Relaxed structures from a DFT study of an adlayer of Al(CH3) on Cu(111)

They can include metastable forms and reference structures, such as a clean host or a free molecule. Learned potentials proposed many of the starting structures, and made any amorphous part.

A slab (Al6C6Cu64H18), relaxed in rev-vdW-DF2 with the first 32 atoms held:
94
Lattice="10.2041 0 0 -5.102 8.837 0 0 0 25" pbc="T T F"
Cu 1.276 0.736 6
Cu 3.826 0.736 6
Cu 6.378 0.736 6
Cu 8.929 0.736 6
Cu 0 2.946 6
Cu 2.551 2.946 6
Cu 5.102 2.946 6
Cu 7.653 2.946 6
Cu -1.276 5.155 6
Cu 1.275 5.155 6
Cu 3.826 5.155 6
Cu 6.378 5.155 6
Cu -2.551 7.364 6
Cu 0 7.364 6
Cu 2.551 7.364 6
Cu 5.102 7.364 6
Cu 0 0 8.083
Cu 2.551 0 8.083
Cu 5.102 0 8.083
Cu 7.653 0 8.083
Cu -1.276 2.209 8.083
Cu 1.275 2.209 8.083
Cu 3.826 2.209 8.083
Cu 6.378 2.209 8.083
Cu -2.551 4.418 8.083
Cu 0 4.418 8.083
Cu 2.551 4.418 8.083
Cu 5.102 4.418 8.083
Cu -3.827 6.628 8.083
Cu -1.276 6.628 8.083
Cu 1.276 6.628 8.083
Cu 3.826 6.628 8.083
Cu -0.016 1.489 10.095
Cu 5.088 1.49 10.136
Cu -2.581 5.896 10.133
Cu -3.88 8.113 10.145
Cu -1.275 8.102 10.132
Cu 2.519 1.512 10.151
Cu 7.614 1.499 10.158
Cu -1.317 3.707 10.168
Cu 1.269 3.712 10.16
Cu 3.805 3.699 10.186
Cu 6.352 3.695 10.208
Cu -0.024 5.91 10.183
Cu 2.521 5.904 10.178
Cu 5.072 5.902 10.184
Cu 1.249 8.108 10.181
Cu 3.794 8.09 10.157
Cu 8.948 0.794 12.124
Cu -0.04 2.913 12.147
Cu -2.613 7.462 12.137
Cu 3.719 0.742 12.152
Cu 1.225 0.77 12.238
Cu 6.349 0.764 12.258
Cu 5.041 2.925 12.281
Cu -1.349 5.198 12.262
Cu 1.189 5.16 12.283
Cu 3.77 5.181 12.291
Cu 6.337 5.205 12.281
Cu 2.507 7.415 12.279
Cu 2.49 2.962 12.379
Cu 7.628 2.963 12.404
Cu -0.078 7.412 12.395
Cu 5.057 7.412 12.378
Al 7.836 0.168 14.127
Al 4.909 1.312 14.139
Al -0.13 4.231 14.136
Al -2.598 6.179 14.137
Al 5.092 4.392 14.204
Al 2.44 5.936 14.206
C 8.196 0.518 16.033
C -2.495 6.659 16.045
C 4.684 0.907 16.056
C -0.351 3.846 16.058
C 5.209 4.298 16.184
C 2.314 6.007 16.186
H -0.16 8.691 16.245
H 9.248 0.282 16.261
H 8.034 1.582 16.259
H -1.385 3.529 16.26
H -1.503 7.068 16.28
H -3.243 7.436 16.274
H 3.636 1.058 16.361
H 0.32 3.027 16.365
H 6.134 3.784 16.492
H 1.409 6.554 16.496
H 4.357 3.745 16.604
H 2.263 4.996 16.615
H 5.215 5.303 16.629
H 3.185 6.517 16.619
H 5.325 1.53 16.694
H -0.139 4.722 16.686
H -2.675 5.801 16.707
H 2.453 8.764 16.701

A slab (Al6C6Cu64H18), relaxed in rev-vdW-DF2 with the first 32 atoms held:
94
Lattice="10.2041 0 0 -5.102 8.837 0 0 0 25" pbc="T T F"
Cu 1.276 0.736 6
Cu 3.826 0.736 6
Cu 6.378 0.736 6
Cu 8.929 0.736 6
Cu 0 2.946 6
Cu 2.551 2.946 6
Cu 5.102 2.946 6
Cu 7.653 2.946 6
Cu -1.276 5.155 6
Cu 1.275 5.155 6
Cu 3.826 5.155 6
Cu 6.378 5.155 6
Cu -2.551 7.364 6
Cu 0 7.364 6
Cu 2.551 7.364 6
Cu 5.102 7.364 6
Cu 0 0 8.083
Cu 2.551 0 8.083
Cu 5.102 0 8.083
Cu 7.653 0 8.083
Cu -1.276 2.209 8.083
Cu 1.275 2.209 8.083
Cu 3.826 2.209 8.083
Cu 6.378 2.209 8.083
Cu -2.551 4.418 8.083
Cu 0 4.418 8.083
Cu 2.551 4.418 8.083
Cu 5.102 4.418 8.083
Cu -3.827 6.628 8.083
Cu -1.276 6.628 8.083
Cu 1.276 6.628 8.083
Cu 3.826 6.628 8.083
Cu -0.027 1.482 10.094
Cu 5.076 1.483 10.093
Cu 2.527 1.504 10.15
Cu 7.63 1.504 10.15
Cu -1.313 3.709 10.158
Cu 1.269 3.709 10.163
Cu 3.79 3.709 10.158
Cu 6.371 3.709 10.164
Cu -2.578 5.916 10.182
Cu -0.026 5.905 10.189
Cu 2.524 5.915 10.183
Cu 5.076 5.905 10.189
Cu -3.858 8.099 10.168
Cu -1.292 8.096 10.175
Cu 1.245 8.098 10.169
Cu 3.81 8.095 10.176
Cu -0.052 2.922 12.146
Cu 5.052 2.923 12.149
Cu 1.188 0.798 12.177
Cu 3.812 0.798 12.177
Cu 6.292 0.798 12.178
Cu 8.912 0.797 12.181
Cu -1.33 5.162 12.275
Cu 1.214 5.164 12.283
Cu 3.773 5.16 12.276
Cu 6.319 5.168 12.282
Cu 2.493 7.448 12.285
Cu -2.609 7.454 12.284
Cu 2.499 2.951 12.408
Cu 7.601 2.952 12.407
Cu -0.054 7.405 12.412
Cu 5.048 7.405 12.411
Al 2.511 0.247 14.111
Al 7.607 0.235 14.114
Al -0.057 4.236 14.15
Al 5.054 4.241 14.151
Al -2.613 5.977 14.193
Al 2.485 5.965 14.194
C 7.583 0.626 16.041
C 2.499 0.658 16.034
C -0.051 3.703 16.048
C 5.085 3.716 16.052
H 2.52 1.748 16.182
H 7.606 1.712 16.205
C 2.526 6.026 16.177
C -2.566 6.06 16.175
H -0.946 3.106 16.279
H 0.83 3.081 16.265
H 4.212 3.091 16.291
H 5.988 3.124 16.264
H 3.377 0.231 16.543
H 6.674 0.229 16.52
H 1.596 0.266 16.526
H 3.426 6.548 16.538
H -1.663 6.584 16.527
H 8.455 0.188 16.552
H 2.525 5.014 16.606
H -2.567 5.054 16.616
H -3.443 6.603 16.562
H 1.647 6.562 16.567
H -0.034 4.568 16.726
H 5.08 4.585 16.724

A slab (Al7C7Cu64H21), relaxed in rev-vdW-DF2 with the first 32 atoms held:
99
Lattice="10.2041 0 0 -5.102 8.837 0 0 0 25" pbc="T T F"
Cu 1.276 0.736 6
Cu 3.826 0.736 6
Cu 6.378 0.736 6
Cu 8.929 0.736 6
Cu 0 2.946 6
Cu 2.551 2.946 6
Cu 5.102 2.946 6
Cu 7.653 2.946 6
Cu -1.276 5.155 6
Cu 1.275 5.155 6
Cu 3.826 5.155 6
Cu 6.378 5.155 6
Cu -2.551 7.364 6
Cu 0 7.364 6
Cu 2.551 7.364 6
Cu 5.102 7.364 6
Cu 0 0 8.083
Cu 2.551 0 8.083
Cu 5.102 0 8.083
Cu 7.653 0 8.083
Cu -1.276 2.209 8.083
Cu 1.275 2.209 8.083
Cu 3.826 2.209 8.083
Cu 6.378 2.209 8.083
Cu -2.551 4.418 8.083
Cu 0 4.418 8.083
Cu 2.551 4.418 8.083
Cu 5.102 4.418 8.083
Cu -3.827 6.628 8.083
Cu -1.276 6.628 8.083
Cu 1.276 6.628 8.083
Cu 3.826 6.628 8.083
Cu 5.087 1.466 10.125
Cu -1.291 3.696 10.148
Cu 1.265 3.675 10.131
Cu -0.036 5.922 10.127
Cu -3.832 8.101 10.136
Cu -0.012 1.476 10.154
Cu 2.559 1.492 10.151
Cu 7.645 1.485 10.176
Cu 3.794 3.708 10.185
Cu 6.376 3.702 10.16
Cu -2.589 5.902 10.161
Cu 2.554 5.912 10.182
Cu 5.068 5.882 10.22
Cu -1.29 8.113 10.206
Cu 1.26 8.095 10.172
Cu 3.793 8.128 10.158
Cu 1.171 5.149 12.127
Cu 1.319 0.719 12.199
Cu 6.319 0.767 12.235
Cu 5.114 2.929 12.151
Cu -0.068 3.026 12.22
Cu -1.307 5.212 12.245
Cu 5.058 7.465 12.209
Cu 3.807 0.825 12.327
Cu 8.93 0.807 12.314
Cu 7.626 2.952 12.291
Cu 6.289 5.171 12.339
Cu -2.628 7.342 12.306
Cu 0.004 7.371 12.346
Cu 2.519 7.386 12.316
Cu 2.426 2.95 12.359
Cu 3.734 5.136 12.428
Al 0.224 1.597 14.132
Al 7.618 0.082 14.204
Al 4 3.376 14.201
Al -2.555 4.506 14.203
Al 2.101 5.854 14.204
Al -1.386 8.126 14.197
Al 5.094 6.186 14.257
C 7.297 0.394 16.132
C 0.571 1.684 16.072
C 4.248 3.006 16.129
C -2.216 4.294 16.137
C 1.53 5.58 16.081
H 6.507 1.152 16.25
H 1.258 4.526 16.243
C 5.156 6.697 16.179
C -1.447 8.095 16.166
H 1.591 2.05 16.263
H 0.652 6.197 16.323
H 4.094 1.943 16.362
H 5.269 3.274 16.445
H 7.787 3.257 16.448
H -1.166 4.522 16.373
H -4.082 7.153 16.439
H 4.36 7.408 16.448
H 0.472 0.693 16.539
H -1.607 7.07 16.535
H -2.27 8.722 16.542
H 8.199 0.768 16.639
H -0.131 2.366 16.574
H -0.509 8.468 16.603
H 3.546 3.595 16.739
H -2.855 4.957 16.739
H 1.871 8.318 16.652
H 2.333 5.836 16.79
H 5.025 5.8 16.804

A slab (Al7C7Cu64H21), relaxed in rev-vdW-DF2 with the first 32 atoms held:
99
Lattice="10.2041 0 0 -5.102 8.837 0 0 0 25" pbc="T T F"
Cu 1.276 0.736 6
Cu 3.826 0.736 6
Cu 6.378 0.736 6
Cu 8.929 0.736 6
Cu 0 2.946 6
Cu 2.551 2.946 6
Cu 5.102 2.946 6
Cu 7.653 2.946 6
Cu -1.276 5.155 6
Cu 1.275 5.155 6
Cu 3.826 5.155 6
Cu 6.378 5.155 6
Cu -2.551 7.364 6
Cu 0 7.364 6
Cu 2.551 7.364 6
Cu 5.102 7.364 6
Cu 0 0 8.083
Cu 2.551 0 8.083
Cu 5.102 0 8.083
Cu 7.653 0 8.083
Cu -1.276 2.209 8.083
Cu 1.275 2.209 8.083
Cu 3.826 2.209 8.083
Cu 6.378 2.209 8.083
Cu -2.551 4.418 8.083
Cu 0 4.418 8.083
Cu 2.551 4.418 8.083
Cu 5.102 4.418 8.083
Cu -3.827 6.628 8.083
Cu -1.276 6.628 8.083
Cu 1.276 6.628 8.083
Cu 3.826 6.628 8.083
Cu 2.525 1.504 10.142
Cu 5.08 1.486 10.055
Cu 1.242 8.093 10.143
Cu -0.001 1.482 10.165
Cu 7.661 1.491 10.166
Cu -1.286 3.686 10.197
Cu 1.263 3.699 10.196
Cu 3.787 3.712 10.164
Cu 6.387 3.689 10.152
Cu -2.583 5.887 10.161
Cu -0.03 5.897 10.201
Cu 2.519 5.918 10.163
Cu 5.079 5.909 10.174
Cu -3.849 8.103 10.177
Cu -1.298 8.081 10.176
Cu 3.821 8.107 10.179
Cu 3.839 0.792 12.124
Cu 6.277 0.8 12.12
Cu 5.056 2.906 12.116
Cu 1.337 0.732 12.248
Cu 8.922 0.782 12.247
Cu 3.737 5.209 12.246
Cu 2.47 7.492 12.248
Cu -0.018 2.956 12.282
Cu 6.244 5.109 12.264
Cu -1.356 5.163 12.286
Cu 1.224 5.21 12.286
Cu -2.609 7.339 12.264
Cu 7.598 2.945 12.442
Cu 2.529 2.976 12.439
Cu -0.058 7.412 12.438
Cu 5.046 7.393 12.424
Al 7.482 0.308 14.12
Al 4.841 4.148 14.122
Al -2.251 8.836 14.127
Al 0.085 1.407 14.184
Al -0.042 4.432 14.216
Al -2.757 5.824 14.199
Al 2.503 6.096 14.187
C 3.453 0.001 16.006
C 7.111 0.856 15.98
C 4.55 3.596 15.993
C 0.268 1.119 16.142
H 7.283 1.942 16.064
H 3.519 3.215 16.087
C 2.674 6.375 16.148
H -0.8 8.143 16.102
C -0.043 4.444 16.204
C -3.081 5.794 16.158
H 6.067 0.65 16.252
H 3.789 1.001 16.313
H 5.241 2.791 16.277
H 0.243 0.043 16.38
H 6.204 6.352 16.402
H 3.62 6.888 16.386
H 1.214 1.53 16.523
H 7.002 4.765 16.526
H 1.848 6.994 16.529
H -0.923 3.918 16.601
H 0.855 3.945 16.596
H -0.057 5.472 16.594
H 7.761 0.351 16.706
H -0.552 1.607 16.685
H 4.674 4.423 16.704
H 2.656 5.422 16.691
H -2.248 6.251 16.708
H -2.436 8.514 16.7

A slab (Al7C7Cu64H21), relaxed in rev-vdW-DF2 with the first 32 atoms held:
99
Lattice="10.2041 0 0 -5.102 8.837 0 0 0 25" pbc="T T F"
Cu 1.276 0.736 6
Cu 3.826 0.736 6
Cu 6.378 0.736 6
Cu 8.929 0.736 6
Cu 0 2.946 6
Cu 2.551 2.946 6
Cu 5.102 2.946 6
Cu 7.653 2.946 6
Cu -1.276 5.155 6
Cu 1.275 5.155 6
Cu 3.826 5.155 6
Cu 6.378 5.155 6
Cu -2.551 7.364 6
Cu 0 7.364 6
Cu 2.551 7.364 6
Cu 5.102 7.364 6
Cu 0 0 8.083
Cu 2.551 0 8.083
Cu 5.102 0 8.083
Cu 7.653 0 8.083
Cu -1.276 2.209 8.083
Cu 1.275 2.209 8.083
Cu 3.826 2.209 8.083
Cu 6.378 2.209 8.083
Cu -2.551 4.418 8.083
Cu 0 4.418 8.083
Cu 2.551 4.418 8.083
Cu 5.102 4.418 8.083
Cu -3.827 6.628 8.083
Cu -1.276 6.628 8.083
Cu 1.276 6.628 8.083
Cu 3.826 6.628 8.083
Cu 2.536 1.464 10.126
Cu -1.287 3.674 10.131
Cu 6.362 3.695 10.148
Cu -2.587 5.921 10.127
Cu 3.82 8.099 10.137
Cu 0.007 1.49 10.152
Cu 5.094 1.484 10.176
Cu 7.641 1.475 10.154
Cu 1.243 3.706 10.184
Cu 3.826 3.701 10.158
Cu 0.004 5.91 10.182
Cu 2.517 5.881 10.221
Cu 5.064 5.901 10.161
Cu -3.841 8.112 10.206
Cu -1.291 8.094 10.172
Cu 1.242 8.127 10.159
Cu 2.566 2.927 12.149
Cu -1.381 5.147 12.126
Cu 8.972 0.717 12.199
Cu 3.768 0.764 12.236
Cu 7.584 3.024 12.223
Cu 6.346 5.212 12.246
Cu 2.506 7.462 12.213
Cu 1.256 0.825 12.332
Cu 6.378 0.804 12.314
Cu 5.076 2.949 12.288
Cu 3.74 5.169 12.339
Cu 5.025 7.341 12.303
Cu -2.548 7.371 12.344
Cu -0.033 7.379 12.316
Cu -0.128 2.948 12.358
Cu 1.184 5.129 12.429
Al 7.874 1.591 14.132
Al 5.07 0.072 14.204
Al 1.449 3.359 14.198
Al 5.101 4.499 14.202
Al -0.446 5.842 14.204
Al -3.938 8.12 14.197
Al 2.544 6.174 14.259
C 4.749 0.38 16.133
C 8.225 1.671 16.071
C 1.698 2.99 16.127
C 5.437 4.279 16.135
C -1.022 5.565 16.079
H -1.291 4.51 16.24
C 2.606 6.681 16.181
C -3.998 8.079 16.166
H 3.958 1.137 16.253
H -0.957 2.031 16.262
H -1.902 6.179 16.319
H 1.547 1.926 16.36
H 5.235 3.24 16.441
H 2.718 3.261 16.442
H 6.487 4.505 16.374
H 3.572 7.137 16.442
H 8.123 0.678 16.535
H 6.043 7.053 16.53
H 1.81 7.391 16.452
H -4.819 8.707 16.546
H 5.651 0.752 16.64
H 7.526 2.353 16.577
H -3.059 8.448 16.604
H 0.994 3.577 16.736
H 4.798 4.939 16.74
H -0.677 8.301 16.65
H -0.222 5.822 16.791
H 2.476 5.782 16.805

A slab (Al7C7Cu64H21), relaxed in rev-vdW-DF2 with the first 32 atoms held:
99
Lattice="10.2041 0 0 -5.102 8.837 0 0 0 25" pbc="T T F"
Cu 1.276 0.736 6
Cu 3.826 0.736 6
Cu 6.378 0.736 6
Cu 8.929 0.736 6
Cu 0 2.946 6
Cu 2.551 2.946 6
Cu 5.102 2.946 6
Cu 7.653 2.946 6
Cu -1.276 5.155 6
Cu 1.275 5.155 6
Cu 3.826 5.155 6
Cu 6.378 5.155 6
Cu -2.551 7.364 6
Cu 0 7.364 6
Cu 2.551 7.364 6
Cu 5.102 7.364 6
Cu 0 0 8.083
Cu 2.551 0 8.083
Cu 5.102 0 8.083
Cu 7.653 0 8.083
Cu -1.276 2.209 8.083
Cu 1.275 2.209 8.083
Cu 3.826 2.209 8.083
Cu 6.378 2.209 8.083
Cu -2.551 4.418 8.083
Cu 0 4.418 8.083
Cu 2.551 4.418 8.083
Cu 5.102 4.418 8.083
Cu -3.827 6.628 8.083
Cu -1.276 6.628 8.083
Cu 1.276 6.628 8.083
Cu 3.826 6.628 8.083
Cu 5.076 1.468 10.128
Cu -0.023 5.917 10.132
Cu -3.824 8.108 10.137
Cu 3.79 8.123 10.136
Cu -0.009 1.48 10.151
Cu 2.549 1.495 10.165
Cu 7.638 1.488 10.157
Cu -1.289 3.691 10.151
Cu 1.262 3.68 10.151
Cu 3.788 3.713 10.186
Cu 6.38 3.701 10.153
Cu -2.584 5.908 10.159
Cu 2.554 5.914 10.202
Cu 5.08 5.88 10.202
Cu -1.292 8.107 10.213
Cu 1.258 8.098 10.168
Cu 1.261 0.714 12.225
Cu 6.296 0.782 12.214
Cu 5.103 2.94 12.15
Cu -0.085 2.997 12.248
Cu -1.291 5.209 12.208
Cu 1.186 5.151 12.178
Cu 5.045 7.467 12.162
Cu 3.779 0.808 12.327
Cu 8.939 0.814 12.278
Cu 7.62 2.932 12.299
Cu 2.489 2.986 12.344
Cu 6.319 5.148 12.326
Cu 0.005 7.372 12.342
Cu 2.525 7.427 12.324
Cu 3.78 5.198 12.424
Cu -2.646 7.338 12.351
Al 7.564 0.179 14.172
Al 1.108 2.122 14.165
Al 4.009 3.478 14.217
Al -2.469 4.519 14.185
Al 2.181 5.925 14.227
Al 5.225 6.26 14.227
Al -1.339 8.122 14.214
C 7.461 0.536 16.111
C 0.883 1.905 16.112
C 4.419 3.12 16.124
C -2.094 4.38 16.119
C 1.676 5.715 16.135
C 5.283 6.817 16.133
C -1.317 8.163 16.184
H 0.632 0.859 16.348
H 6.681 1.287 16.311
H -1.053 4.673 16.325
H 4.298 2.054 16.365
H 5.453 3.406 16.369
H 1.411 4.672 16.363
H 0.811 6.346 16.388
H -3.942 7.245 16.389
H 4.513 7.568 16.365
H 8.417 0.933 16.484
H 0.065 2.54 16.483
H 7.974 3.346 16.467
H -1.46 7.155 16.602
H -0.359 8.552 16.56
H -2.119 8.809 16.574
H 1.796 2.169 16.667
H -2.754 5.028 16.714
H 2.119 8.468 16.689
H 3.749 3.695 16.781
H 5.111 5.949 16.789
H 2.51 6 16.794

A slab (Al8C8Cu64H24), relaxed in rev-vdW-DF2 with the first 32 atoms held:
104
Lattice="10.2041 0 0 -5.102 8.837 0 0 0 25" pbc="T T F"
Cu 1.276 0.736 6
Cu 3.826 0.736 6
Cu 6.378 0.736 6
Cu 8.929 0.736 6
Cu 0 2.946 6
Cu 2.551 2.946 6
Cu 5.102 2.946 6
Cu 7.653 2.946 6
Cu -1.276 5.155 6
Cu 1.275 5.155 6
Cu 3.826 5.155 6
Cu 6.378 5.155 6
Cu -2.551 7.364 6
Cu 0 7.364 6
Cu 2.551 7.364 6
Cu 5.102 7.364 6
Cu 0 0 8.083
Cu 2.551 0 8.083
Cu 5.102 0 8.083
Cu 7.653 0 8.083
Cu -1.276 2.209 8.083
Cu 1.275 2.209 8.083
Cu 3.826 2.209 8.083
Cu 6.378 2.209 8.083
Cu -2.551 4.418 8.083
Cu 0 4.418 8.083
Cu 2.551 4.418 8.083
Cu 5.102 4.418 8.083
Cu -3.827 6.628 8.083
Cu -1.276 6.628 8.083
Cu 1.276 6.628 8.083
Cu 3.826 6.628 8.083
Cu -0.015 1.5 10.1
Cu 7.612 1.496 10.127
Cu 0.008 5.886 10.139
Cu -3.818 8.096 10.138
Cu 3.795 8.1 10.1
Cu 2.551 1.495 10.174
Cu 5.079 1.47 10.165
Cu -1.285 3.689 10.15
Cu 1.27 3.686 10.233
Cu 3.787 3.705 10.248
Cu 6.368 3.703 10.165
Cu -2.556 5.916 10.18
Cu 2.545 5.894 10.233
Cu 5.083 5.879 10.174
Cu -1.299 8.092 10.18
Cu 1.264 8.105 10.15
Cu 1.155 0.747 12.146
Cu 8.902 0.751 12.113
Cu 5.032 7.463 12.146
Cu 6.345 0.75 12.243
Cu 5.102 2.945 12.243
Cu 7.625 2.967 12.243
Cu -1.258 5.2 12.217
Cu -0.031 7.325 12.217
Cu 3.795 0.702 12.275
Cu -0.095 2.94 12.297
Cu 1.232 5.179 12.339
Cu 6.391 5.199 12.275
Cu 2.508 7.448 12.299
Cu 2.506 2.883 12.449
Cu 3.857 5.225 12.449
Cu -2.629 7.409 12.557
Al 7.74 1.423 14.116
Al 2.328 0.945 14.199
Al -2.468 4.444 14.183
Al 5.444 6.348 14.199
Al 0.022 8.75 14.183
Al 3.987 3.588 14.333
Al 1.025 3.669 14.318
Al 2.433 6.112 14.319
C 8.114 1.203 16.037
C 1.915 0.715 16.116
C -2.337 4.651 16.146
C 5.432 6.822 16.116
C -0.093 8.535 16.146
H 5.557 2.678 16.207
C 4.609 3.231 16.19
H 8.179 0.139 16.289
H 0.831 0.7 16.273
H 9.074 1.665 16.29
C 0.761 3.656 16.288
C 2.31 6.341 16.29
H 4.904 7.77 16.27
H -1.815 5.593 16.382
H -0.65 7.613 16.382
H -3.751 6.934 16.493
H -2.774 8.61 16.489
H 4.474 0.538 16.602
H -1.792 3.828 16.617
H 0.244 4.561 16.623
H 6.871 4.699 16.602
H 1.267 6.336 16.623
H 0.892 8.471 16.616
H 2.328 1.527 16.724
H 7.342 1.655 16.677
H 3.871 2.641 16.749
H 0.203 2.787 16.65
H 4.76 4.166 16.744
H 4.931 6.061 16.723
H 2.784 7.257 16.656
H 1.745 3.635 16.776
H 2.818 5.497 16.775

A slab (Al8C8Cu64H24), relaxed in rev-vdW-DF2 with the first 32 atoms held:
104
Lattice="10.2041 0 0 -5.102 8.837 0 0 0 25" pbc="T T F"
Cu 1.276 0.736 6
Cu 3.826 0.736 6
Cu 6.378 0.736 6
Cu 8.929 0.736 6
Cu 0 2.946 6
Cu 2.551 2.946 6
Cu 5.102 2.946 6
Cu 7.653 2.946 6
Cu -1.276 5.155 6
Cu 1.275 5.155 6
Cu 3.826 5.155 6
Cu 6.378 5.155 6
Cu -2.551 7.364 6
Cu 0 7.364 6
Cu 2.551 7.364 6
Cu 5.102 7.364 6
Cu 0 0 8.083
Cu 2.551 0 8.083
Cu 5.102 0 8.083
Cu 7.653 0 8.083
Cu -1.276 2.209 8.083
Cu 1.275 2.209 8.083
Cu 3.826 2.209 8.083
Cu 6.378 2.209 8.083
Cu -2.551 4.418 8.083
Cu 0 4.418 8.083
Cu 2.551 4.418 8.083
Cu 5.102 4.418 8.083
Cu -3.827 6.628 8.083
Cu -1.276 6.628 8.083
Cu 1.276 6.628 8.083
Cu 3.826 6.628 8.083
Cu -0.012 1.5 10.1
Cu 7.614 1.496 10.124
Cu 0.011 5.885 10.138
Cu -3.818 8.095 10.14
Cu 3.797 8.098 10.1
Cu 2.554 1.494 10.175
Cu 5.081 1.468 10.164
Cu -1.282 3.688 10.15
Cu 1.272 3.685 10.237
Cu 3.788 3.704 10.245
Cu 6.371 3.702 10.164
Cu -2.554 5.915 10.178
Cu 2.547 5.893 10.236
Cu 5.085 5.879 10.175
Cu -1.298 8.091 10.178
Cu 1.267 8.104 10.15
Cu 1.158 0.747 12.15
Cu 8.907 0.749 12.107
Cu 5.035 7.461 12.149
Cu 6.35 0.75 12.242
Cu 5.106 2.944 12.235
Cu 7.628 2.963 12.242
Cu -1.254 5.201 12.212
Cu -0.028 7.323 12.212
Cu 3.803 0.699 12.276
Cu -0.092 2.941 12.305
Cu 1.237 5.178 12.347
Cu 6.398 5.194 12.276
Cu 2.509 7.446 12.305
Cu 2.512 2.879 12.45
Cu 3.865 5.223 12.449
Cu -2.626 7.408 12.556
Al 7.753 1.416 14.113
Al 2.339 0.935 14.2
Al -2.447 4.437 14.18
Al 5.462 6.345 14.2
Al 0.037 8.739 14.18
Al 4.003 3.581 14.33
Al 1.041 3.662 14.325
Al 2.451 6.105 14.324
C 8.142 1.192 16.03
C 1.941 0.703 16.12
C -2.307 4.638 16.143
C 5.464 6.807 16.119
C -0.066 8.519 16.143
H 5.588 2.666 16.189
C 4.637 3.216 16.181
H 8.215 0.127 16.276
H 0.857 0.686 16.286
H 9.102 1.658 16.275
C 0.791 3.644 16.297
C 2.341 6.331 16.297
H 4.936 7.754 16.284
H -1.783 5.578 16.38
H -0.619 7.595 16.381
H -3.716 6.918 16.489
H -2.744 8.598 16.489
H 4.501 0.52 16.603
H -1.76 3.813 16.607
H 0.277 4.549 16.638
H 6.904 4.683 16.604
H 1.301 6.324 16.637
H 0.922 8.457 16.607
H 2.357 1.514 16.726
H 7.374 1.637 16.679
H 3.905 2.619 16.741
H 0.235 2.776 16.663
H 4.788 4.148 16.74
H 4.969 6.042 16.726
H 2.816 7.247 16.662
H 1.779 3.623 16.777
H 2.854 5.486 16.777

A slab (Al8C8Cu64H24), relaxed in rev-vdW-DF2 with the first 32 atoms held:
104
Lattice="10.2041 0 0 -5.102 8.837 0 0 0 25" pbc="T T F"
Cu 1.276 0.736 6
Cu 3.826 0.736 6
Cu 6.378 0.736 6
Cu 8.929 0.736 6
Cu 0 2.946 6
Cu 2.551 2.946 6
Cu 5.102 2.946 6
Cu 7.653 2.946 6
Cu -1.276 5.155 6
Cu 1.275 5.155 6
Cu 3.826 5.155 6
Cu 6.378 5.155 6
Cu -2.551 7.364 6
Cu 0 7.364 6
Cu 2.551 7.364 6
Cu 5.102 7.364 6
Cu 0 0 8.083
Cu 2.551 0 8.083
Cu 5.102 0 8.083
Cu 7.653 0 8.083
Cu -1.276 2.209 8.083
Cu 1.275 2.209 8.083
Cu 3.826 2.209 8.083
Cu 6.378 2.209 8.083
Cu -2.551 4.418 8.083
Cu 0 4.418 8.083
Cu 2.551 4.418 8.083
Cu 5.102 4.418 8.083
Cu -3.827 6.628 8.083
Cu -1.276 6.628 8.083
Cu 1.276 6.628 8.083
Cu 3.826 6.628 8.083
Cu 5.062 1.477 10.121
Cu 7.659 1.459 10.086
Cu -1.267 3.716 10.123
Cu 6.355 3.704 10.105
Cu -3.869 8.104 10.136
Cu -0.018 1.489 10.153
Cu 2.536 1.464 10.205
Cu 1.269 3.688 10.164
Cu 3.785 3.695 10.182
Cu -2.574 5.899 10.163
Cu -0.021 5.913 10.158
Cu 2.563 5.914 10.246
Cu 5.082 5.886 10.241
Cu -1.285 8.125 10.169
Cu 1.27 8.081 10.161
Cu 3.812 8.101 10.224
Cu 6.354 0.82 12.104
Cu 7.634 2.915 12.059
Cu 5.136 2.934 12.174
Cu 1.211 5.167 12.242
Cu -2.615 7.44 12.185
Cu 1.185 0.704 12.262
Cu 8.889 0.806 12.301
Cu 2.454 2.928 12.309
Cu -0.098 3.003 12.263
Cu 6.4 5.118 12.314
Cu -1.293 5.2 12.278
Cu 5.109 7.349 12.327
Cu -0.044 7.42 12.278
Cu 3.8 5.094 12.428
Cu 2.502 7.435 12.413
Cu 3.811 0.785 12.486
Al 7.77 4.05 14.123
Al 1.106 2.132 14.194
Al 3.914 3.226 14.215
Al -1.386 6.81 14.182
Al 1.062 8.531 14.175
Al 2.372 5.836 14.326
Al 4.02 8.309 14.32
Al 5.3 5.84 14.36
H 8.462 2.375 15.87
C 8.144 3.42 15.951
C 6.027 0.264 16.056
C 4.245 2.911 16.139
H 0.675 4.972 16.087
C 1.624 5.525 16.146
C -1.627 7.005 16.137
H 6.533 1.228 16.182
C 1.153 2.038 16.163
H 4.981 0.387 16.347
H -2.207 7.919 16.346
C 4.035 8.579 16.295
H 5.32 2.895 16.35
H -1.237 3.99 16.407
C 5.508 5.828 16.352
H 1.702 1.13 16.459
H 3.822 1.952 16.457
H 8.641 0.661 16.624
H 0.16 1.997 16.617
H 1.682 2.899 16.584
H 7.291 3.46 16.64
H -2.154 6.155 16.584
H -0.657 7.099 16.638
H 6.087 4.978 16.725
H 1.428 6.469 16.669
H 5.99 6.75 16.694
H 1.391 8.391 16.748
H 5.058 8.582 16.687
H 3.797 3.698 16.755
H 2.311 4.944 16.775
H 4.512 5.786 16.815
H 3.505 7.736 16.76
